Relaxed surfaces of HgBe7Zn2Te10 (C2)

Miller indices refer to the conventional cell with roughly a = 5.8 Å, b = 29.4 Å, c = 5.8 Å, beta = 90.1°. A slab's termination, or an adsorbate's site, needn't be the most stable one. Unless it was free, the lattice is the bulk crystal's, which may come from another functional.

A (150) slab (21 Be, 3 Hg, 30 Te and 6 Zn atoms), relaxed in r2SCAN+rVV10 with the first 20 atoms held:
60
Lattice="5.8206 0 0 -0.0011 20.5414 0 0 0 24.8555" pbc="T T F"
Be -0.001 12.246 11.238
Zn -0.001 16.361 11.245
Te 1.505 2.3 11.252
Te 1.468 10.254 11.335
Te 1.483 14.206 11.263
Te 1.68 18.36 11.264
Hg -0.001 20.538 11.314
Be 0 4.216 11.426
Be 0 8.279 11.38
Te 1.373 6.248 11.46
Te 4.336 12.263 13.198
Te 4.139 16.372 13.244
Be 2.91 10.234 13.343
Be 2.91 14.26 13.26
Zn 2.91 2.122 13.447
Be 2.91 6.199 13.417
Te 4.352 8.226 13.355
Be 2.909 18.481 13.374
Te 4.447 4.242 13.458
Te 4.314 20.467 13.617
Te 1.626 6.592 6.902
Te 1.8 1.979 6.971
Te 1.522 18.254 7.083
Te 1.593 10.386 7.244
Te 1.515 14.306 7.177
Hg 0.404 4.252 7.56
Zn 0.385 20.487 7.647
Be 0.362 16.299 7.726
Be 0.424 8.414 7.79
Be 0.395 12.334 7.825
Te 4.276 16.363 9.118
Be 2.875 18.385 9.108
Te 4.103 20.511 9.117
Be 2.856 2.091 9.171
Zn 2.824 6.271 9.231
Be 2.886 14.317 9.217
Be 2.928 10.306 9.305
Te 4.343 12.323 9.282
Te 4.449 8.355 9.354
Te 4.277 4.081 9.473
Te 1.504 10.113 15.344
Te 1.627 14.241 15.344
Te 1.42 18.643 15.35
Te 1.443 6.166 15.406
Be 5.819 8.167 15.381
Zn 5.768 12.226 15.43
Be 5.807 4.182 15.522
Be 5.79 0.075 15.595
Te 1.337 2.127 15.556
Hg 5.61 16.368 15.645
Be 3.306 6.198 16.887
Be 3.318 10.185 16.887
Be 3.281 2.123 16.962
Be 3.275 14.236 17.045
Zn 3.285 18.47 17.13
Te 4.388 4.175 17.523
Te 4.49 8.187 17.45
Te 4.354 12.196 17.649
Te 4.491 0.163 17.669
Te 4.182 16.214 18.04

A (150) slab (21 Be, 3 Hg, 30 Te and 6 Zn atoms), relaxed in r2SCAN+rVV10 with the first 20 atoms held:
60
Lattice="5.8206 0 0 -0.0011 20.5414 0 0 0 24.8469" pbc="T T F"
Te 4.336 16.387 11.238
Be 2.909 18.385 11.301
Te 4.139 20.497 11.284
Be 2.91 2.065 11.414
Te 4.351 12.35 11.395
Be 2.909 14.359 11.384
Zn 2.91 6.246 11.488
Te 4.446 8.367 11.498
Be 2.91 10.324 11.457
Te 4.315 4.05 11.658
Te 1.505 2.3 13.401
Be -0.001 12.246 13.387
Te 1.483 14.206 13.411
Zn -0.001 16.361 13.394
Te 1.68 18.36 13.412
Be 0 8.279 13.528
Te 1.468 10.254 13.483
Hg -0.001 20.538 13.462
Be 0 4.216 13.574
Te 1.373 6.248 13.609
Te 4.076 4.118 6.839
Te 4.272 20.514 6.997
Te 4.421 16.443 7.221
Te 4.588 8.137 7.273
Te 4.554 12.494 7.259
Be 3.228 2.031 7.673
Be 3.285 6.189 7.764
Zn 3.342 10.307 7.844
Be 3.275 18.472 7.796
Be 3.317 14.432 7.891
Hg 5.613 4.181 9.163
Zn 5.745 20.501 9.185
Te 1.498 6.398 9.31
Be 5.809 16.357 9.251
Te 1.435 18.344 9.333
Te 1.571 2.011 9.361
Be 5.813 8.329 9.397
Be 5.8 12.373 9.368
Te 1.444 14.361 9.395
Te 1.376 10.348 9.507
Te 4.317 12.268 15.347
Te 4.136 16.362 15.429
Te 4.35 8.237 15.488
Be 2.905 10.237 15.519
Be 2.865 14.26 15.496
Te 4.379 4.245 15.562
Be 2.896 6.228 15.576
Be 2.872 18.454 15.599
Zn 2.826 2.122 15.68
Te 4.262 20.464 15.756
Be 0.414 8.128 16.968
Zn 0.427 12.182 17.029
Be 0.352 0.098 17.123
Be 0.361 4.189 17.089
Hg 0.397 16.385 17.208
Te 1.556 6.159 17.64
Te 1.655 10.031 17.62
Te 1.873 14.155 17.732
Te 1.662 18.751 17.713
Te 1.313 2.155 17.83
